Relaxed structures from a DFT study of Zr on Rh's site at the 1/2⟨110⟩ edge dislocation in Rh (Fm-3m)

They can include metastable forms and reference structures, such as a clean host or a free molecule. Learned potentials proposed many of the starting structures, and made any amorphous part.

The defect in the dipole's cell (Rh743Zr), relaxed in PBEsol with the first 500 atoms held:
744
Lattice="41.6992 0 0 0.0692 26.1953 2.3156 0 0 9.2623" pbc="T T T"
Rh 16.78 1.034 0.742
Rh 36.153 1.019 0.745
Rh 14 1.176 0.719
Rh 38.925 1.153 0.724
Rh 0.006 1.285 0.7
Rh 11.214 1.309 0.691
Rh 2.791 1.379 0.671
Rh 5.601 1.407 0.656
Rh 8.422 1.389 0.664
Rh 30.493 7.317 0.715
Rh 33.156 7.396 0.716
Rh 35.806 7.503 0.72
Rh 38.43 7.634 0.739
Rh 25.084 0.738 0.801
Rh 27.861 0.737 0.801
Rh 22.314 0.795 0.788
Rh 30.628 0.792 0.788
Rh 19.55 0.901 0.766
Rh 33.389 0.894 0.767
Rh 14.578 7.658 0.751
Rh 12.017 7.824 0.811
Rh 41.007 7.792 0.788
Rh 1.848 7.905 0.868
Rh 4.384 7.889 0.949
Rh 9.481 7.899 0.9
Rh 6.939 7.875 0.963
Rh 7.033 3.547 1.344
Rh 12.718 3.399 1.441
Rh 1.308 3.503 1.411
Rh 9.903 3.521 1.391
Rh 4.162 3.551 1.354
Rh 23.738 2.932 1.529
Rh 26.478 2.904 1.532
Rh 29.216 2.93 1.529
Rh 20.998 3.008 1.517
Rh 31.953 3.004 1.519
Rh 18.252 3.119 1.499
Rh 34.696 3.109 1.502
Rh 37.447 3.234 1.481
Rh 15.493 3.253 1.474
Rh 40.213 3.371 1.452
Rh 31.776 9.541 1.483
Rh 34.407 9.638 1.492
Rh 37.022 9.764 1.509
Rh 13.395 9.936 1.548
Rh 39.62 9.91 1.537
Rh 34.248 16.243 1.51
Rh 36.844 16.389 1.54
Rh 0.509 10.043 1.577
Rh 3.093 10.103 1.615
Rh 5.663 10.103 1.632
Rh 8.229 10.099 1.623
Rh 10.809 10.058 1.59
Rh 39.457 16.518 1.558
Rh 0.388 16.619 1.567
Rh 10.941 16.633 1.568
Rh 3.026 16.684 1.574
Rh 5.665 16.708 1.577
Rh 8.304 16.691 1.575
Rh 5.607 5.671 1.94
Rh 2.731 5.662 2.002
Rh 8.459 5.662 1.965
Rh 11.401 5.601 2.108
Rh 16.992 5.339 2.244
Rh 35.967 5.327 2.25
Rh 14.24 5.472 2.208
Rh 38.702 5.452 2.223
Rh 41.498 5.583 2.156
Rh 7.062 25.436 2.25
Rh 22.426 5.138 2.272
Rh 25.132 5.09 2.277
Rh 27.836 5.09 2.277
Rh 30.541 5.136 2.273
Rh 19.714 5.225 2.262
Rh 33.25 5.219 2.264
Rh 33.052 11.78 2.257
Rh 35.662 11.901 2.276
Rh 38.263 12.043 2.299
Rh 12.157 12.201 2.336
Rh 40.862 12.181 2.328
Rh 35.438 18.519 2.309
Rh 38.056 18.652 2.33
Rh 1.667 18.846 2.336
Rh 40.704 18.763 2.335
Rh 4.334 18.893 2.336
Rh 7.002 18.897 2.336
Rh 9.669 18.858 2.336
Rh 34.92 25 2.33
Rh 37.693 25.135 2.309
Rh 15.367 25.154 2.306
Rh 12.598 25.284 2.283
Rh 40.458 25.262 2.287
Rh 1.52 25.368 2.266
Rh 4.286 25.429 2.251
Rh 9.834 25.385 2.261
Rh 1.765 12.274 2.36
Rh 4.365 12.309 2.383
Rh 6.959 12.308 2.386
Rh 9.555 12.281 2.368
Rh 29.353 24.784 2.384
Rh 32.139 24.871 2.355
Rh 15.391 1.105 3.046
Rh 37.538 1.086 3.05
Rh 12.607 1.247 3.021
Rh 40.314 1.221 3.028
Rh 1.398 1.339 3
Rh 4.191 1.401 2.976
Rh 7.014 1.404 2.972
Rh 9.82 1.358 2.991
Rh 29.16 7.291 3.031
Rh 31.826 7.352 3.031
Rh 34.484 7.447 3.033
Rh 15.878 7.583 3.05
Rh 37.122 7.566 3.042
Rh 34.305 14.039 3.05
Rh 26.473 0.73 3.118
Rh 20.932 0.843 3.093
Rh 23.698 0.76 3.112
Rh 29.246 0.758 3.112
Rh 32.009 0.839 3.093
Rh 18.166 0.966 3.069
Rh 34.77 0.955 3.071
Rh 13.291 7.742 3.093
Rh 39.725 7.71 3.074
Rh 0.58 7.864 3.14
Rh 36.904 14.182 3.078
Rh 39.507 14.319 3.099
Rh 0.423 14.427 3.116
Rh 10.9 14.44 3.12
Rh 3.044 14.491 3.131
Rh 5.663 14.512 3.139
Rh 8.281 14.496 3.134
Rh 36.52 20.767 3.131
Rh 39.245 20.887 3.111
Rh 0.26 20.987 3.099
Rh 11.084 21.003 3.098
Rh 2.967 21.057 3.092
Rh 5.671 21.086 3.089
Rh 8.376 21.067 3.091
Rh 3.115 7.908 3.229
Rh 10.748 7.88 3.169
Rh 33.753 20.635 3.176
Rh 5.66 7.875 3.282
Rh 8.213 7.888 3.255
Rh 2.727 3.541 3.696
Rh 5.598 3.55 3.658
Rh 8.47 3.543 3.677
Rh 11.318 3.47 3.736
Rh 25.108 2.911 3.847
Rh 27.847 2.91 3.847
Rh 22.369 2.965 3.84
Rh 30.584 2.962 3.841
Rh 19.627 3.06 3.824
Rh 33.324 3.054 3.827
Rh 16.875 3.184 3.803
Rh 36.07 3.17 3.808
Rh 14.108 3.325 3.774
Rh 38.828 3.302 3.783
Rh 41.604 3.441 3.75
Rh 33.093 9.586 3.803
Rh 35.717 9.698 3.815
Rh 38.323 9.835 3.837
Rh 35.545 16.317 3.842
Rh 1.567 23.199 3.843
Rh 9.782 23.215 3.841
Rh 4.304 23.256 3.836
Rh 7.043 23.263 3.835
Rh 12.102 10.006 3.884
Rh 40.914 9.983 3.872
Rh 1.802 10.084 3.913
Rh 4.38 10.106 3.942
Rh 6.945 10.101 3.946
Rh 9.517 10.087 3.924
Rh 38.149 16.457 3.866
Rh 40.77 16.573 3.879
Rh 1.706 16.656 3.886
Rh 4.346 16.701 3.892
Rh 6.985 16.704 3.892
Rh 9.623 16.667 3.887
Rh 32.239 22.713 3.938
Rh 35.018 22.852 3.903
Rh 37.778 22.985 3.877
Rh 12.524 23.124 3.856
Rh 40.526 23.104 3.858
Rh 9.921 5.642 4.338
Rh 4.181 5.672 4.271
Rh 7.027 5.668 4.258
Rh 1.252 5.631 4.398
Rh 15.623 5.404 4.545
Rh 12.839 5.542 4.488
Rh 40.089 5.519 4.515
Rh 23.779 5.109 4.591
Rh 26.484 5.084 4.593
Rh 29.188 5.107 4.591
Rh 21.071 5.178 4.583
Rh 31.895 5.173 4.585
Rh 18.355 5.279 4.57
Rh 34.607 5.27 4.573
Rh 37.33 5.388 4.554
Rh 34.359 11.836 4.581
Rh 36.964 11.971 4.602
Rh 39.562 12.115 4.629
Rh 34.145 18.441 4.602
Rh 36.742 18.589 4.638
Rh 39.378 18.711 4.65
Rh 16.755 25.083 4.633
Rh 36.308 25.068 4.635
Rh 13.981 25.221 4.61
Rh 39.076 25.2 4.614
Rh 0.14 25.319 4.592
Rh 11.216 25.34 4.587
Rh 2.901 25.405 4.573
Rh 5.673 25.44 4.565
Rh 8.449 25.417 4.569
Rh 0.464 12.235 4.659
Rh 10.856 12.248 4.668
Rh 3.066 12.298 4.689
Rh 5.662 12.311 4.703
Rh 8.256 12.3 4.695
Rh 0.334 18.808 4.651
Rh 11.001 18.823 4.651
Rh 3 18.874 4.652
Rh 5.669 18.9 4.652
Rh 8.336 18.883 4.652
Rh 30.748 24.82 4.686
Rh 33.53 24.933 4.658
Rh 0.006 1.285 5.331
Rh 11.214 1.309 5.322
Rh 2.791 1.379 5.302
Rh 5.601 1.407 5.287
Rh 8.422 1.389 5.295
Rh 30.493 7.317 5.347
Rh 33.156 7.396 5.347
Rh 25.084 0.738 5.432
Rh 27.861 0.737 5.432
Rh 22.314 0.795 5.419
Rh 30.628 0.792 5.419
Rh 19.55 0.901 5.397
Rh 33.389 0.894 5.398
Rh 16.78 1.034 5.373
Rh 36.153 1.019 5.376
Rh 14 1.176 5.35
Rh 38.925 1.153 5.355
Rh 35.806 7.503 5.351
Rh 38.43 7.634 5.37
Rh 14.578 7.658 5.382
Rh 12.017 7.824 5.443
Rh 41.007 7.792 5.419
Rh 35.604 14.11 5.38
Rh 38.204 14.253 5.405
Rh 40.813 14.378 5.423
Rh 1.733 14.465 5.44
Rh 9.59 14.474 5.443
Rh 37.885 20.829 5.435
Rh 40.603 20.94 5.42
Rh 1.614 21.026 5.41
Rh 9.729 21.04 5.409
Rh 12.44 20.958 5.419
Rh 4.32 21.077 5.406
Rh 7.023 21.083 5.405
Rh 1.848 7.905 5.5
Rh 9.481 7.899 5.531
Rh 4.354 14.506 5.452
Rh 6.972 14.509 5.454
Rh 35.145 20.702 5.464
Rh 4.384 7.889 5.58
Rh 6.939 7.875 5.594
Rh 1.308 3.503 6.042
Rh 7.033 3.547 5.975
Rh 9.903 3.521 6.022
Rh 4.162 3.551 5.985
Rh 20.998 3.008 6.148
Rh 18.252 3.119 6.13
Rh 34.696 3.109 6.133
Rh 37.447 3.234 6.112
Rh 15.493 3.252 6.105
Rh 12.718 3.399 6.072
Rh 40.213 3.371 6.083
Rh 31.776 9.541 6.114
Rh 34.407 9.638 6.123
Rh 37.022 9.764 6.14
Rh 34.248 16.243 6.141
Rh 5.673 23.266 6.15
Rh 23.738 2.932 6.16
Rh 26.478 2.904 6.163
Rh 29.216 2.93 6.161
Rh 31.953 3.004 6.15
Rh 13.395 9.936 6.179
Rh 39.62 9.91 6.169
Rh 0.509 10.043 6.208
Rh 3.093 10.103 6.246
Rh 10.809 10.058 6.221
Rh 36.844 16.389 6.171
Rh 39.457 16.518 6.189
Rh 0.388 16.619 6.198
Rh 10.941 16.633 6.199
Rh 3.026 16.684 6.205
Rh 5.665 16.708 6.208
Rh 8.304 16.691 6.206
Rh 33.633 22.782 6.235
Rh 36.4 22.92 6.205
Rh 39.153 23.047 6.183
Rh 13.897 23.066 6.181
Rh 0.198 23.155 6.166
Rh 2.935 23.233 6.154
Rh 8.413 23.245 6.153
Rh 11.152 23.174 6.163
Rh 5.663 10.103 6.263
Rh 8.229 10.099 6.254
Rh 2.731 5.662 6.633
Rh 5.607 5.671 6.571
Rh 8.459 5.662 6.597
Rh 11.401 5.601 6.739
Rh 14.24 5.472 6.839
Rh 41.498 5.583 6.787
Rh 22.426 5.138 6.903
Rh 25.132 5.09 6.908
Rh 27.836 5.09 6.908
Rh 30.541 5.136 6.904
Rh 19.714 5.225 6.893
Rh 33.25 5.219 6.895
Rh 16.992 5.339 6.875
Rh 35.967 5.327 6.881
Rh 38.702 5.452 6.854
Rh 33.052 11.78 6.888
Rh 35.662 11.901 6.907
Rh 38.263 12.043 6.93
Rh 35.438 18.519 6.94
Rh 37.693 25.135 6.94
Rh 15.367 25.154 6.937
Rh 12.598 25.284 6.914
Rh 40.458 25.262 6.919
Rh 1.52 25.368 6.897
Rh 4.286 25.429 6.883
Rh 7.062 25.436 6.881
Rh 9.834 25.385 6.892
Rh 12.157 12.201 6.967
Rh 40.862 12.181 6.959
Rh 1.765 12.274 6.991
Rh 4.365 12.309 7.014
Rh 6.959 12.308 7.017
Rh 9.555 12.281 6.999
Rh 38.056 18.652 6.961
Rh 1.667 18.846 6.967
Rh 40.704 18.763 6.967
Rh 4.334 18.893 6.967
Rh 7.002 18.897 6.967
Rh 9.669 18.858 6.967
Rh 29.353 24.784 7.015
Rh 32.139 24.871 6.986
Rh 34.92 25 6.961
Rh 1.398 1.339 7.631
Rh 4.191 1.401 7.607
Rh 7.014 1.404 7.603
Rh 9.82 1.358 7.622
Rh 26.473 0.73 7.749
Rh 20.932 0.843 7.724
Rh 23.698 0.76 7.743
Rh 29.246 0.758 7.742
Rh 32.009 0.839 7.724
Rh 18.166 0.966 7.7
Rh 34.77 0.955 7.702
Rh 15.391 1.105 7.677
Rh 37.538 1.086 7.681
Rh 12.607 1.247 7.652
Rh 40.314 1.221 7.659
Rh 29.16 7.291 7.662
Rh 31.826 7.352 7.662
Rh 34.484 7.447 7.663
Rh 15.878 7.583 7.681
Rh 37.122 7.566 7.673
Rh 13.291 7.742 7.723
Rh 39.725 7.71 7.705
Rh 34.305 14.039 7.682
Rh 36.904 14.182 7.709
Rh 39.507 14.319 7.73
Rh 0.423 14.427 7.747
Rh 39.245 20.887 7.742
Rh 0.26 20.987 7.73
Rh 11.084 21.003 7.729
Rh 2.967 21.057 7.723
Rh 5.671 21.086 7.721
Rh 8.376 21.067 7.722
Rh 0.58 7.864 7.771
Rh 10.748 7.88 7.8
Rh 10.9 14.44 7.751
Rh 3.044 14.491 7.762
Rh 5.663 14.512 7.77
Rh 8.281 14.496 7.765
Rh 33.753 20.635 7.808
Rh 36.52 20.767 7.763
Rh 3.115 7.909 7.86
Rh 5.66 7.875 7.913
Rh 8.213 7.888 7.885
Rh 2.727 3.541 8.327
Rh 5.598 3.55 8.288
Rh 8.47 3.543 8.308
Rh 16.874 3.183 8.434
Rh 36.07 3.17 8.439
Rh 14.108 3.325 8.405
Rh 38.828 3.302 8.414
Rh 41.604 3.441 8.381
Rh 11.318 3.469 8.366
Rh 33.093 9.586 8.434
Rh 35.717 9.698 8.446
Rh 25.108 2.911 8.478
Rh 27.847 2.91 8.478
Rh 22.369 2.965 8.471
Rh 30.584 2.962 8.472
Rh 19.627 3.06 8.455
Rh 33.324 3.054 8.457
Rh 38.323 9.835 8.468
Rh 12.102 10.006 8.515
Rh 40.914 9.983 8.503
Rh 1.802 10.084 8.544
Rh 35.545 16.317 8.473
Rh 38.149 16.457 8.497
Rh 40.77 16.573 8.51
Rh 1.706 16.656 8.517
Rh 4.346 16.701 8.523
Rh 6.985 16.704 8.523
Rh 9.623 16.667 8.518
Rh 35.018 22.852 8.534
Rh 37.778 22.985 8.508
Rh 12.524 23.124 8.487
Rh 40.526 23.104 8.489
Rh 1.567 23.199 8.474
Rh 9.782 23.215 8.472
Rh 4.304 23.256 8.467
Rh 7.043 23.263 8.466
Rh 4.38 10.106 8.573
Rh 6.945 10.101 8.577
Rh 9.517 10.087 8.555
Rh 32.239 22.713 8.569
Rh 4.181 5.672 8.902
Rh 7.027 5.668 8.889
Rh 1.251 5.631 9.029
Rh 9.921 5.642 8.969
Rh 12.839 5.542 9.119
Rh 40.089 5.519 9.145
Rh 23.779 5.109 9.221
Rh 26.484 5.084 9.224
Rh 29.188 5.107 9.222
Rh 21.071 5.178 9.214
Rh 31.895 5.173 9.216
Rh 18.355 5.279 9.201
Rh 34.607 5.27 9.204
Rh 15.623 5.404 9.176
Rh 37.33 5.388 9.185
Rh 34.359 11.836 9.212
Rh 36.964 11.971 9.233
Rh 34.145 18.441 9.233
Rh 13.981 25.221 9.241
Rh 39.076 25.2 9.245
Rh 0.14 25.319 9.223
Rh 11.216 25.34 9.218
Rh 2.901 25.405 9.204
Rh 5.673 25.44 9.196
Rh 8.449 25.417 9.2
Rh 39.562 12.115 9.259
Rh 0.464 12.235 9.29
Rh 10.856 12.248 9.299
Rh 3.066 12.298 9.32
Rh 5.662 12.311 9.334
Rh 8.256 12.3 9.326
Rh 36.742 18.589 9.269
Rh 39.378 18.711 9.28
Rh 0.334 18.808 9.282
Rh 11.001 18.823 9.282
Rh 3 18.874 9.282
Rh 5.669 18.9 9.283
Rh 8.336 18.883 9.282
Rh 30.748 24.82 9.317
Rh 33.53 24.933 9.288
Rh 16.755 25.083 9.264
Rh 36.308 25.068 9.266
Rh 35.604 14.11 10.011
Rh 38.204 14.253 10.035
Rh 1.614 21.026 10.041
Rh 9.729 21.04 10.04
Rh 12.44 20.958 10.05
Rh 4.32 21.078 10.036
Rh 7.023 21.083 10.036
Rh 40.813 14.378 10.054
Rh 1.733 14.465 10.071
Rh 4.354 14.506 10.083
Rh 6.972 14.509 10.085
Rh 9.59 14.474 10.074
Rh 35.145 20.702 10.095
Rh 37.885 20.829 10.066
Rh 40.603 20.94 10.051
Rh 36.4 22.92 10.836
Rh 39.153 23.047 10.813
Rh 13.897 23.066 10.812
Rh 0.198 23.155 10.796
Rh 2.935 23.233 10.785
Rh 8.413 23.245 10.784
Rh 11.152 23.174 10.794
Rh 5.673 23.266 10.781
Rh 33.633 22.782 10.866
Rh 22.492 7.318 0.715
Rh 25.158 7.274 0.715
Rh 27.826 7.275 0.715
Rh 19.831 7.4 0.717
Rh 17.188 7.515 0.725
Rh 23.948 16.082 1.449
Rh 29.085 16.067 1.434
Rh 21.222 9.54 1.484
Rh 23.861 9.479 1.477
Rh 26.499 9.463 1.474
Rh 29.138 9.481 1.476
Rh 18.596 9.647 1.495
Rh 15.987 9.78 1.514
Rh 21.344 16.128 1.486
Rh 31.665 16.115 1.469
Rh 18.763 16.25 1.505
Rh 16.168 16.404 1.539
Rh 13.563 16.535 1.556
Rh 22.686 18.281 2.14
Rh 25.24 18.301 2.091
Rh 27.795 18.288 2.095
Rh 25.193 11.666 2.228
Rh 27.812 11.663 2.228
Rh 30.433 11.698 2.24
Rh 30.332 18.264 2.171
Rh 20.14 18.373 2.232
Rh 22.575 11.677 2.258
Rh 19.959 11.787 2.256
Rh 17.349 11.912 2.275
Rh 14.752 12.062 2.303
Rh 32.869 18.36 2.255
Rh 17.579 18.528 2.298
Rh 14.968 18.67 2.326
Rh 12.327 18.781 2.334
Rh 18.146 25.012 2.33
Rh 23.726 24.793 2.387
Rh 26.545 24.769 2.398
Rh 20.931 24.878 2.36
Rh 23.825 7.29 3.031
Rh 26.492 7.269 3.03
Rh 21.16 7.354 3.032
Rh 18.507 7.455 3.035
Rh 21.308 13.932 3.019
Rh 23.911 13.875 2.993
Rh 26.507 13.862 2.975
Rh 29.104 13.869 2.988
Rh 31.706 13.924 3.018
Rh 18.707 14.044 3.044
Rh 16.111 14.195 3.075
Rh 13.511 14.337 3.1
Rh 16.528 20.784 3.136
Rh 13.799 20.907 3.111
Rh 19.303 20.647 3.197
Rh 22.229 20.54 3.344
Rh 30.872 20.532 3.308
Rh 25.124 20.512 3.416
Rh 27.958 20.5 3.418
Rh 25.25 16.075 3.733
Rh 27.803 16.068 3.735
Rh 22.541 9.507 3.796
Rh 25.18 9.467 3.789
Rh 27.819 9.466 3.789
Rh 30.458 9.506 3.795
Rh 19.908 9.591 3.804
Rh 17.288 9.71 3.818
Rh 14.688 9.857 3.845
Rh 22.65 16.093 3.757
Rh 30.374 16.081 3.764
Rh 20.035 16.181 3.795
Rh 32.957 16.172 3.805
Rh 17.462 16.328 3.837
Rh 14.868 16.473 3.862
Rh 12.252 16.589 3.878
Rh 20.829 22.715 3.948
Rh 18.038 22.864 3.908
Rh 15.275 23.004 3.877
Rh 23.678 22.64 4.006
Rh 26.546 22.627 4.027
Rh 29.41 22.626 3.995
Rh 23.955 18.294 4.422
Rh 26.514 18.3 4.399
Rh 29.064 18.268 4.444
Rh 26.505 11.659 4.54
Rh 29.123 11.675 4.548
Rh 21.409 18.299 4.497
Rh 31.598 18.295 4.531
Rh 21.264 11.739 4.569
Rh 23.887 11.678 4.555
Rh 31.744 11.733 4.564
Rh 18.648 11.844 4.578
Rh 16.048 11.985 4.603
Rh 13.454 12.136 4.634
Rh 18.866 18.445 4.589
Rh 16.279 18.604 4.632
Rh 13.651 18.729 4.646
Rh 22.326 24.825 4.689
Rh 25.132 24.775 4.71
Rh 27.955 24.77 4.709
Rh 19.54 24.939 4.66
Rh 22.492 7.319 5.345
Rh 25.159 7.273 5.345
Rh 27.825 7.276 5.346
Rh 19.831 7.4 5.348
Rh 22.61 13.903 5.321
Rh 25.212 13.863 5.296
Rh 27.805 13.862 5.296
Rh 30.405 13.889 5.317
Rh 20.003 13.975 5.346
Rh 33.007 13.974 5.349
Rh 17.189 7.517 5.356
Rh 17.409 14.119 5.377
Rh 14.812 14.269 5.403
Rh 12.206 14.394 5.425
Rh 15.161 20.848 5.437
Rh 32.338 20.574 5.542
Rh 17.91 20.713 5.475
Rh 20.751 20.576 5.572
Rh 23.716 20.538 5.704
Rh 26.538 20.504 5.743
Rh 29.399 20.506 5.696
Rh 23.951 16.084 6.031
Rh 26.514 16.07 6.044
Rh 21.224 9.539 6.115
Rh 23.859 9.477 6.108
Rh 26.5 9.46 6.104
Rh 29.139 9.481 6.107
Rh 18.595 9.645 6.126
Rh 15.986 9.78 6.146
Rh 21.345 16.126 6.068
Rh 29.085 16.066 6.058
Rh 31.665 16.115 6.099
Rh 18.761 16.244 6.131
Rh 16.168 16.402 6.163
Rh 13.563 16.535 6.186
Rh 19.432 22.784 6.24
Rh 16.656 22.935 6.207
Rh 25.121 22.642 6.337
Rh 27.977 22.622 6.333
Rh 22.244 22.662 6.289
Rh 30.835 22.656 6.279
Rh 25.224 18.295 6.725
Rh 27.792 18.283 6.728
Rh 22.671 18.326 6.753
Rh 30.331 18.263 6.8
Rh 25.207 11.637 6.854
Rh 22.576 11.699 6.872
Rh 27.816 11.661 6.859
Rh 30.434 11.697 6.871
Rh 19.945 11.758 6.881
Rh 17.345 11.912 6.906
Rh 14.751 12.061 6.934
Rh 20.14 18.348 6.872
Rh 32.868 18.36 6.886
Rh 17.576 18.525 6.931
Rh 14.968 18.67 6.956
Rh 12.327 18.781 6.965
Rh 23.724 24.792 7.017
Rh 26.546 24.769 7.029
Rh 20.933 24.876 6.989
Rh 18.147 25.01 6.961
Rh 21.297 13.904 7.639
Rh 23.921 13.856 7.613
Rh 26.511 13.858 7.607
Rh 29.106 13.866 7.618
Rh 31.707 13.924 7.649
Rh 23.824 7.291 7.662
Rh 26.493 7.268 7.661
Rh 21.161 7.355 7.662
Rh 18.506 7.453 7.666
Rh 18.704 14.041 7.676
Rh 16.11 14.193 7.705
Rh 13.51 14.336 7.731
Rh 13.799 20.907 7.742
Rh 19.32 20.638 7.83
Rh 16.53 20.783 7.768
Rh 30.872 20.531 7.938
Rh 25.129 20.519 8.047
Rh 27.96 20.5 8.046
Rh 22.241 20.554 7.976
Rh 22.541 9.511 8.427
Rh 25.18 9.463 8.423
Rh 27.819 9.466 8.422
Rh 30.458 9.506 8.426
Rh 19.908 9.586 8.437
Zr 22.652 16.123 8.384
Rh 25.254 16.079 8.361
Rh 27.822 16.066 8.367
Rh 30.371 16.08 8.394
Rh 20.035 16.178 8.432
Rh 32.954 16.171 8.436
Rh 17.288 9.71 8.451
Rh 14.688 9.857 8.477
Rh 17.443 16.329 8.469
Rh 14.87 16.472 8.494
Rh 12.255 16.589 8.509
Rh 18.041 22.86 8.536
Rh 15.275 23.003 8.508
Rh 23.68 22.645 8.635
Rh 29.41 22.626 8.625
Rh 20.831 22.72 8.575
Rh 26.547 22.629 8.659
Rh 26.526 18.302 9.027
Rh 23.984 18.336 9.073
Rh 29.07 18.27 9.076
Rh 21.394 18.353 9.143
Rh 21.265 11.735 9.196
Rh 23.885 11.676 9.181
Rh 26.502 11.661 9.173
Rh 29.122 11.675 9.18
Rh 31.744 11.733 9.195
Rh 18.652 11.845 9.212
Rh 16.049 11.986 9.235
Rh 31.6 18.293 9.163
Rh 18.852 18.437 9.219
Rh 13.454 12.136 9.265
Rh 16.273 18.606 9.265
Rh 13.649 18.729 9.277
Rh 22.327 24.827 9.321
Rh 25.134 24.775 9.342
Rh 27.956 24.771 9.34
Rh 19.539 24.941 9.29
Rh 25.204 13.874 9.923
Rh 27.804 13.864 9.924
Rh 30.404 13.888 9.949
Rh 22.609 13.874 9.964
Rh 20.013 13.987 9.973
Rh 33.006 13.974 9.981
Rh 17.41 14.122 10.006
Rh 14.813 14.269 10.035
Rh 12.206 14.393 10.056
Rh 17.915 20.715 10.105
Rh 15.16 20.849 10.069
Rh 20.751 20.623 10.228
Rh 32.335 20.574 10.173
Rh 29.399 20.507 10.328
Rh 23.677 20.538 10.354
Rh 26.538 20.506 10.373
Rh 26.515 16.074 10.679
Rh 16.655 22.936 10.837
Rh 22.246 22.678 10.927
Rh 30.834 22.656 10.91
Rh 19.43 22.792 10.873
Rh 25.115 22.635 10.97
Rh 27.976 22.622 10.966
